Relaxed structures: amorphous Al49Hf36Y15 oxide

A learned potential made each cell by melting and quenching, and DFT then relaxed it at 0 K.

A cell of the glass, with its volume free (Al18Hf13O62Y6), relaxed in r2SCAN+rVV10:
99
Lattice="10.7686 0 0 0 10.7686 0 0 0 10.7686" pbc="T T T"
O 3.026 6.633 0.204
O 5.682 7.495 0.325
Y 6.634 0.704 0.594
O 8.908 2.43 0.63
Al 1.31 6.559 0.625
O 1.717 9.554 0.58
O 0.539 1.205 0.869
Y 3.854 8.79 0.875
O 3.461 2.775 1.025
O 0.583 5.172 1.446
Hf 1.43 3.281 1.452
O 8.356 10.696 1.528
O 6.236 2.58 1.665
Y 7.851 3.995 1.738
O 4.979 5.058 1.725
O 4.924 10.657 1.663
Al 4.768 3.353 2.131
Hf 6.185 6.741 2.132
Hf 9.75 1.011 2.18
O 1.171 7.52 2.162
Al 1.283 9.293 2.287
O 7.983 7.423 2.425
O 4.627 7.685 2.726
O 0.296 2.652 2.996
O 2.384 4.597 2.977
O 2.862 9.625 2.973
O 0.038 10.188 3.139
O 8.596 2.449 3.314
Al 4.271 10.668 3.291
O 9.492 5.034 3.394
Hf 0.694 5.86 3.466
O 6.986 5.309 3.565
Al 8.601 6.594 3.826
O 4.713 3.465 3.875
Al 9.978 3.437 4.218
Al 3.502 4.774 4.319
O 10.149 7.415 4.342
O 5.134 9.661 4.426
O 3.567 1.109 4.465
Y 3.682 8.085 4.645
O 8.603 10.647 4.601
Al 8.07 1.57 4.751
O 2.126 6.439 4.845
O 6.349 1.403 4.9
O 4.68 5.96 5.04
Hf 10.241 9.397 5.03
O 0.446 4.411 5.073
Al 4.816 2.276 5.217
Al 6.417 5.704 5.194
O 7.554 7.098 5.247
O 1.562 9.178 5.261
O 9.365 2.421 5.645
Y 6.727 9.989 5.718
Hf 2.175 0.288 5.792
O 3.14 3.836 5.764
O 0.016 0.114 6.335
Al 1.465 3.826 6.395
O 1.457 2.054 6.489
Al 1.825 6.911 6.536
O 8.888 8.994 6.737
O 6.517 5.073 6.819
Al 10.491 1.832 6.923
O 5.182 2.67 6.94
O 3.659 10.46 6.853
Al 8.034 7.407 6.973
O 3.318 7.684 7.007
O 8.988 5.836 7.168
O 6.37 8.422 7.208
Y 4.353 4.826 7.329
O 0.366 7.462 7.343
O 7.389 0.688 7.39
O 1.812 5.32 7.394
O 10.69 3.56 7.703
Al 3.423 9.166 7.995
Al 6.397 2.021 8.086
Hf 10.607 5.559 8.245
Hf 8.762 10.264 8.355
O 10.056 1.175 8.628
O 1.824 9.448 8.636
O 7.707 3.122 8.655
Hf 7.465 5.178 8.748
O 5.447 6.227 8.813
O 7.963 7.249 8.821
Al 0.536 8.314 8.878
Hf 6.231 8.248 9.221
O 4.005 4.002 9.408
O 4.412 9.122 9.423
O 10.231 9.524 9.509
O 2.633 1.234 9.553
O 5.495 1.66 9.596
Hf 9.754 2.964 9.684
O 9.322 4.924 9.682
O 7.319 9.925 9.663
O 0.537 6.854 9.839
Hf 1.109 0.162 10.009
Al 3.895 2.317 10.013
O 0.792 3.438 10.329
Hf 4.666 5.535 10.538
O 6.808 5.058 10.731

A cell of the glass, with its volume free (Al19Hf14O64Y5), relaxed in r2SCAN+rVV10:
102
Lattice="10.5577 0 0 0 10.5577 0 0 0 10.5577" pbc="T T T"
O 1.113 8.429 0.03
O 9.823 0.763 0.145
O 2.391 3.183 0.076
O 2.269 0.368 0.5
O 4.46 1.629 0.565
O 7.969 5.218 0.678
O 1.361 5.946 0.889
O 10.384 3.614 0.964
O 5.9 9.86 1.035
O 3.314 7.826 1.13
O 5.68 6.793 1.306
Al 2.122 9.309 1.337
Y 10.159 7.296 1.455
Al 9.147 0.382 1.729
O 7.459 1.253 1.657
Al 3.295 1.221 1.796
Hf 1.566 4.173 1.806
O 3.535 4.742 2.048
Al 7.131 6.041 1.987
Al 4.077 6.395 1.959
O 8.865 9.254 1.99
Y 8.535 3.257 2.057
O 0.898 8.789 2.467
O 3.219 10.176 2.613
O 8.487 6.832 2.799
O 9.945 1.456 2.856
O 2.241 2.289 2.87
Hf 6.104 10.491 2.925
O 6.735 4.668 3.055
O 4.786 1.537 3.179
O 0.194 3.986 3.529
O 6.489 8.374 3.459
Al 8.264 8.528 3.5
O 4.135 6.542 3.742
Y 4.456 3.694 3.763
Al 0.691 2.029 3.876
O 7.734 10.525 4.076
O 8.128 2.853 4.332
O 0.965 6.562 4.265
Hf 0.931 8.706 4.404
O 1.298 0.213 4.539
Hf 3.4 0.477 4.581
O 5.028 9.945 4.616
Al 7.317 4.392 4.757
Al 10.368 5.244 4.771
O 9.495 8.447 4.78
O 2.758 4.55 4.853
Al 2.681 6.331 4.9
Hf 5.141 7.915 4.89
O 2.87 8.292 4.965
O 8.633 5.44 5.315
O 5.769 3.998 5.466
Hf 8.077 1.254 5.556
O 3.808 2.261 5.634
O 0.943 2.295 5.674
O 6.275 6.566 5.866
O 9.573 0.152 6.197
O 0.549 4.867 6.308
O 6.341 0.689 6.523
O 0.814 8.911 6.498
O 3.007 10.471 6.47
Hf 2.207 3.648 6.575
O 3.154 6.488 6.627
Al 9.505 8.811 6.629
Al 7.911 6.568 6.685
Hf 1.017 0.506 6.842
O 7.715 8.522 6.763
Hf 5.409 2.587 6.911
O 7.499 2.882 6.945
O 4.819 8.51 6.884
O 9.611 6.965 7.264
Hf 2.746 8.516 7.289
O 4.035 4.045 7.781
Hf 6.322 9.534 7.78
Al 0.234 5.633 7.867
Y 5.01 6.261 7.917
O 2.039 1.965 8.068
O 9.624 1.794 8.241
O 7.275 5.656 8.171
Al 8.375 3.142 8.406
O 9.817 9.483 8.397
O 1.536 4.424 8.479
O 1.915 10.03 8.54
O 1.24 6.989 8.58
O 5.021 1.919 8.739
O 9.51 4.525 8.798
O 7.449 0.037 9.142
O 6.284 7.872 9.095
O 3.556 7.962 9.115
Al 9.156 0.337 9.167
Al 0.039 8.154 9.196
Hf 3.258 0.833 9.34
O 4.871 10.123 9.305
Al 3.087 4.215 9.351
Al 8.352 5.748 9.601
Y 0.417 2.736 9.721
O 7.526 2.729 9.884
O 3.695 5.71 9.927
O 9.358 7.155 9.978
Al 2.336 6.985 10.161
Hf 6.259 1.21 10.356
Hf 5.08 8.382 10.526

A cell of the glass, with its volume free (Al18Hf13O62Y6), relaxed in r2SCAN+rVV10:
99
Lattice="10.7129 0 0 0 10.7129 0 0 0 10.7129" pbc="T T T"
O 5.304 5.16 0.094
Hf 9.13 7.449 0.099
Al 3.238 7.367 0.163
O 7.832 3.934 0.432
O 0.421 6.876 0.4
O 8.202 9.184 0.479
O 2.654 5.637 0.59
O 4.919 7.635 0.616
Hf 4.968 1.427 0.675
O 6.967 0.904 0.834
O 3.353 2.7 0.752
Al 9.305 10.475 0.895
O 0.142 9.69 1.045
O 2.47 8.66 1.061
O 7.423 6.234 1.194
Y 2.002 0.225 1.345
Al 5.562 6.237 1.551
Hf 1.983 3.897 1.669
Al 7.669 4.497 2.111
Hf 0.881 8.066 2.099
O 3.992 0.315 2.191
O 9.575 7.655 2.154
O 0.995 2.109 2.263
O 0.215 4.6 2.262
O 9.102 0.473 2.52
Al 7.428 1.337 2.53
O 5.687 2.115 2.663
O 5.938 4.687 2.706
O 8.27 2.911 2.845
O 5.13 6.944 3.161
Hf 10.235 3.063 3.309
O 3.075 3.885 3.514
O 0.832 9.734 3.502
O 8.305 5.394 3.6
Al 9.041 6.994 3.646
O 6.805 0.08 3.665
Al 4.989 0.574 3.668
Al 4.883 3.388 3.682
O 2.222 7.699 3.73
Al 10.135 10.698 3.855
O 7.598 7.833 4.222
Hf 6.465 5.957 4.489
Hf 4.088 8.072 4.472
O 10.53 6.988 4.572
O 4.53 9.889 4.594
O 10.469 1.483 4.711
Al 7.606 9.538 4.677
O 4.487 1.903 4.806
O 0.327 4.128 4.841
Al 2.089 3.91 5.028
O 5.379 4.306 5.131
O 9.366 9.72 5.075
Hf 1.135 8.55 5.318
Al 0.308 5.72 5.754
O 5.414 7.276 5.759
O 2.147 5.428 5.908
O 2.032 2.363 5.951
Al 0.717 1.185 6.167
O 2.95 8.156 6.234
O 7.137 10.049 6.267
O 1.311 10.259 6.293
Al 3.7 1.962 6.381
O 7.126 5.556 6.397
O 9.753 5.444 6.914
O 0.665 7.334 6.962
Hf 5.897 4.023 7.096
O 6.595 2.143 7.231
O 8.405 7.838 7.157
O 3.988 0.531 7.299
O 4.014 3.341 7.429
Hf 5.993 0.207 7.527
Hf 2.969 6.534 7.515
Hf 6.528 7.238 7.53
Y 9.106 9.956 7.592
O 10.58 1.057 7.691
Al 9.875 7.089 7.896
O 4.835 5.778 7.977
Al 9.01 4.628 8.23
O 5.524 8.911 8.197
Y 2.909 9.94 8.636
O 9.49 3.082 8.688
O 7.282 4.48 8.678
O 1.954 5.342 8.717
O 7.453 0.042 8.882
O 9.862 8.455 9.1
O 2.971 7.785 9.159
O 9.797 5.823 9.351
Hf 0.251 1.976 9.488
O 7.272 7.01 9.524
Y 7.645 2.232 9.691
Y 3.81 4.074 9.676
O 5.443 2.542 9.78
O 1.766 0.678 9.85
Al 0.846 5.476 10.097
O 4.494 10.576 10.169
Al 6.982 5.31 10.284
O 0.994 3.688 10.446
Y 6.189 9.133 10.351
O 9.573 1.128 10.534

A cell of the glass, with its volume free (Al18Hf14O64Y6), relaxed in r2SCAN+rVV10:
102
Lattice="10.6104 0 0 0 10.6104 0 0 0 10.6104" pbc="T T T"
O 9.306 2.925 0.006
O 7.198 1.731 0.093
O 5.554 10.039 0.109
Hf 0.344 1.878 0.235
O 4.667 5.191 0.545
O 0.931 10.563 0.574
Al 3.067 4.319 0.667
Y 5.068 1.759 0.816
Al 1.943 6.923 0.765
O 1.479 3.289 0.915
Al 4.053 9.422 0.876
Y 7.644 10.032 0.958
Al 6.194 5.318 1.357
O 3.412 7.882 1.507
Al 0.451 9.145 1.596
O 9.323 8.787 1.685
O 7.259 6.631 1.783
O 3.844 0.185 1.94
O 9.83 1.357 1.942
Hf 8.256 2.732 1.861
O 2.444 5.549 1.928
Hf 9.226 6.744 1.917
O 6.413 3.693 2.114
O 3.741 3.152 2.184
O 0.751 7.387 2.305
O 6.913 1.122 2.402
O 9.3 4.603 2.353
Al 3.557 6.628 2.784
O 6.686 9.092 2.838
O 5.075 5.815 3.032
Y 1.543 3.829 3.065
O 0.953 9.984 3.107
Al 10.352 0.593 3.464
Hf 5.022 3.667 3.682
Y 2.946 0.361 3.903
Hf 6.426 0.039 4.013
O 8.671 2.731 4.018
O 8.969 6.887 3.976
Y 6.637 7.195 3.98
O 1.045 1.845 4.076
Al 0.941 7.12 4.112
O 0.568 5.389 4.248
O 8.836 0.158 4.276
O 4.99 1.7 4.313
O 2.757 7.181 4.276
O 3.178 4.367 4.387
Hf 9.218 4.683 4.465
O 7.165 5 4.571
O 4.623 9.602 4.627
O 0.195 8.102 5.387
O 2.128 9.86 5.733
Hf 8.711 1.55 5.812
O 5.206 3.974 5.802
O 5.012 6.897 5.786
Al 9.13 7.542 5.819
O 6.923 0.551 5.913
Al 0.99 2.128 5.869
O 7.402 7.924 5.885
Hf 3.515 8.473 5.949
O 10.288 3.365 6.035
Hf 3.703 5.408 5.991
O 10.604 0.71 6.232
Al 6.847 4.593 6.244
O 9.216 5.749 6.258
O 2.66 2.187 6.395
Al 0.486 9.573 6.503
O 7.56 3.053 6.597
Y 5.397 1.89 6.67
O 2.569 6.748 6.978
O 9.373 8.999 7.173
Al 10.249 4.743 7.398
O 4.526 8.948 7.523
O 6.502 5.551 7.616
Hf 6.274 7.657 7.651
O 3.593 4.6 7.883
O 8.575 1.171 7.995
O 1.199 4.004 8.077
O 0.277 6.341 8.142
O 0.987 9.25 8.207
Al 8.325 10.056 8.241
O 4.276 1.032 8.371
Hf 2.748 2.546 8.403
Al 1.954 5.688 8.365
O 6.644 9.646 8.391
O 8.958 4.395 8.543
O 5.953 3.085 8.582
O 8.118 7.278 8.684
Al 4.872 10.018 8.93
Hf 7.859 2.747 9.03
Hf 10.098 7.972 9.092
O 1.41 1.276 9.162
Hf 5.193 4.972 9.194
O 5.168 6.957 9.161
Al 8.338 5.734 9.504
Al 1.644 10.02 9.631
O 9.078 9.682 9.783
O 3.318 9.65 9.893
O 3.731 3.14 10.082
O 2.314 5.731 10.095
O 7.06 4.861 10.348
O 9.587 6.438 10.562
O 1.015 8.237 10.582

A cell of the glass, with its volume free (Al19Hf14O64Y5), relaxed in r2SCAN+rVV10:
102
Lattice="10.6977 0 0 0 10.6977 0 0 0 10.6977" pbc="T T T"
Hf 7.593 1.354 0.027
O 10.631 5.976 0.03
O 7.632 3.372 0.207
Hf 9.602 4.138 0.326
O 9.583 8.179 0.417
O 5.752 5.67 0.489
O 1.011 3.734 0.617
O 2.528 6.887 0.618
Y 10.369 10.162 0.708
O 5.078 8.305 0.839
Hf 5.595 3.769 0.956
Hf 6.773 7.187 1.109
O 3.594 0.345 1.344
O 8.945 0.94 1.465
O 6.214 1.696 1.645
Al 9.923 6.927 1.627
O 8.496 5.833 1.677
Hf 2.136 2.557 1.796
Hf 5.498 10.376 1.924
O 3.86 3.588 1.983
O 0.901 0.836 2.166
Al 2.01 7.13 2.227
O 1.163 8.768 2.282
O 7.076 9.168 2.334
O 9.77 3.395 2.353
O 0.593 6.147 2.537
O 6.8 3.947 2.725
Hf 2.453 10.329 3.034
O 6.549 6.702 3.148
O 9.487 7.862 3.112
O 4.199 9.295 3.185
Al 0.027 4.618 3.259
O 3.283 6.714 3.343
Hf 9.651 1.559 3.376
Al 6.493 2.339 3.435
O 1.536 3.785 3.372
Al 7.733 5.286 3.466
Al 8.224 8.984 3.63
O 2.894 1.465 3.694
O 9.591 10.207 3.744
O 5.605 0.736 3.79
Al 0.064 8.835 3.934
Y 3.375 4.58 4.145
Hf 4.968 7.567 4.1
O 9.448 5.204 4.275
O 7.913 1.839 4.439
O 5.102 3.161 4.533
O 1.732 9.275 4.63
Al 4.324 1.557 4.662
O 0.077 1.979 4.937
O 7.35 4.906 5.229
O 4.877 5.853 5.183
O 7.675 8.482 5.188
O 10.504 8.255 5.679
Al 5.82 4.435 5.908
O 4.592 8.469 5.855
Al 9.025 4.915 6.025
Al 1.553 8.226 6.076
O 3.954 1.015 6.239
Al 8.871 7.959 6.33
O 3.136 4.16 6.441
O 0.141 4.453 6.444
O 2.109 6.592 6.352
Hf 7.452 1.506 6.736
Hf 10.581 2.44 6.816
O 5.954 2.841 6.851
O 8.651 3.303 6.888
O 9.396 0.734 7.079
Al 1.688 4.999 7.053
O 8.942 6.382 7.099
Hf 4.364 10.024 7.187
Y 4.311 6.736 7.279
O 2.363 9.188 7.328
O 6.433 10.434 7.263
O 5.774 5.253 7.54
O 1.529 2.313 7.921
O 8.795 8.814 7.928
Y 3.87 2.614 7.962
Al 9.61 10.338 8.394
O 7.403 1.75 8.725
Y 7.044 3.971 8.721
O 5.018 8.588 8.665
O 4.034 0.536 8.794
O 1.649 4.697 8.868
O 0.647 7.467 8.863
Al 1.597 8.945 8.883
O 3.15 6.858 9.069
Hf 6.836 9.408 9.068
O 0.425 10.201 9.218
Hf 9.328 7.013 9.261
O 8.655 5.208 9.488
O 10.089 2.77 9.591
Al 1.166 3.009 9.591
O 5.115 3.222 9.785
O 8.614 10.463 9.829
Al 1.615 6.199 9.883
O 7.406 7.667 9.879
O 2.706 9.343 10.199
Al 3.22 0.362 10.307
O 2.299 1.856 10.429
Al 3.805 7.878 10.37
O 6.167 10.537 10.606

A cell of the glass, with its volume free (Al18Hf13O62Y6), relaxed in r2SCAN+rVV10:
99
Lattice="10.6102 0 0 0 10.6102 0 0 0 10.6102" pbc="T T T"
Y 2.917 0.807 0.035
O 0.737 0.608 0.17
O 6.006 9.346 0.325
Y 7 1.065 0.416
O 7.774 3.219 0.451
Y 1.228 4.405 0.822
O 2.821 9.186 0.758
Hf 6.536 4.899 0.905
O 4.896 1.239 1.075
O 0.908 6.539 1.077
O 10.309 2.718 1.224
O 3.624 6.771 1.326
O 8.352 10.239 1.342
Hf 7.463 8.321 1.426
O 6.311 6.702 1.686
O 0.15 9.275 1.798
Al 8.726 3.036 2.156
Al 3.298 8.329 2.208
O 2.528 1.131 2.348
O 5.154 4.297 2.421
O 8.854 7.099 2.466
Y 0.366 0.895 2.556
O 7.245 1.988 2.663
O 7.701 4.421 2.749
Hf 0.128 7.525 2.674
O 2.205 4.269 2.797
Hf 4.359 0.812 2.866
Hf 3.788 5.646 3.027
O 4.217 9.441 3.176
Al 6.257 3.307 3.445
O 2.303 7.344 3.361
O 9.81 2.648 3.591
O 7.067 8.535 3.564
Y 7.159 6.258 3.821
O 9.33 0.187 3.983
O 4.984 6.882 4.138
O 4.945 2.215 4.156
Al 7.848 9.933 4.281
Al 1.626 4.183 4.471
O 0.381 5.479 4.466
O 0.116 8.327 4.519
O 6.233 10.598 4.486
Al 9.032 2.083 5.046
O 6.169 4.225 5.014
O 3.211 4.988 5.005
Hf 5.143 8.761 4.977
O 1.329 0.263 5.066
Al 10.345 9.901 5.313
Al 5.714 1.337 5.53
Y 1.684 7.105 5.536
O 8.465 6.417 5.58
Al 9.838 5.312 5.839
O 3.315 8.501 5.835
O 1.396 3.138 5.854
O 9.012 3.76 5.859
O 8.624 9.393 5.85
O 7.423 1.805 5.956
O 4.413 0.096 6.086
Al 4.424 4.231 6.162
Al 2.447 9.999 6.191
O 9.89 1.034 6.252
Al 8.018 7.875 6.487
O 6.304 8.227 6.494
Al 0.95 1.605 6.577
O 0.937 8.977 6.747
O 4.945 2.49 6.809
Hf 7.227 3.963 6.874
O 0.499 5.654 7.07
O 5.574 5.194 7.177
O 2.332 0.771 7.37
Al 4.053 1.096 7.537
O 3.27 4.453 7.566
Hf 8.507 0.899 7.919
O 9.026 7.61 7.887
O 0.358 2.312 8.131
O 8.184 5.202 8.116
Al 10.486 8.566 8.06
Hf 1.353 4.165 8.19
O 7.75 2.767 8.444
O 9.808 10.088 8.463
O 6.961 10.429 8.479
Hf 4.47 5.772 8.769
O 4.352 0.215 9
O 3.801 7.752 8.994
O 6.309 7.133 9.059
Hf 5.56 9.035 9.071
Al 8.077 6.781 9.197
Al 8.537 4.072 9.554
O 2.3 5.546 9.58
O 0.662 8.38 9.588
O 10.317 4.065 9.668
O 9.061 1.198 9.919
Al 0.103 2.162 10.009
O 1.955 2.818 10.044
O 5.188 4.601 10.11
Hf 2.229 7.464 10.373
O 8.585 8.152 10.362
O 8.14 5.581 10.5
Hf 9.858 9.832 10.558
